Relaxed crystal structures

Cd5SeS4 (R3m), relaxed in r2SCAN+rVV10:
{"group": "R3m", "cell": {"a": 4.17, "c": 51.13}, "sites": [["Cd", "3a", 0, 0, 0], ["Cd", "3a", 0, 0, 0.1965], ["Cd", "3a", 0, 0, 0.3987], ["Cd", "3a", 0, 0, 0.5954], ["Cd", "3a", 0, 0, 0.7976], ["Se", "3a", 0, 0, 0.647], ["S", "3a", 0, 0, 0.0494], ["S", "3a", 0, 0, 0.2461], ["S", "3a", 0, 0, 0.4483], ["S", "3a", 0, 0, 0.8472]]}

Cd2ZnS3 (Imm2), relaxed in r2SCAN+rVV10:
{"group": "Imm2", "cell": {"a": 3.993, "b": 12.064, "c": 5.717}, "sites": [["Cd", "4d", 0, 0.3367, 0], ["Zn", "2a", 0, 0, 0.0019], ["S", "2b", 0, 0.5, 0.7225], ["S", "4d", 0, 0.1579, 0.7692]]}

CdInPS (Pmn21), relaxed in r2SCAN+rVV10:
{"group": "Pmn2_1", "cell": {"a": 4.147, "b": 8.3, "c": 5.87}, "sites": [["In", "2a", 0, 0.1172, 0], ["Cd", "2a", 0, 0.6324, 0.0092], ["P", "2a", 0, 0.872, 0.7448], ["S", "2a", 0, 0.3752, 0.7671]]}

Ag2CdSiS4 (Pc), relaxed in r2SCAN+rVV10:
{"group": "Pn", "cell": {"a": 7.889, "b": 6.785, "c": 6.559, "beta": 89.38}, "sites": [["Ag", "2a", 0.25, 0.1864, 0], ["Cd", "2a", 0.7655, 0.1878, -0.0138], ["Ag", "2a", 0.005, 0.3503, 0.4733], ["Si", "2a", 0.01, 0.6843, 0.9782], ["S", "2a", 0.0119, 0.392, 0.86], ["S", "2a", 0.0073, 0.6875, 0.3019], ["S", "2a", 0.2332, 0.8298, 0.8707], ["S", "2a", 0.7852, 0.8281, 0.877]]}
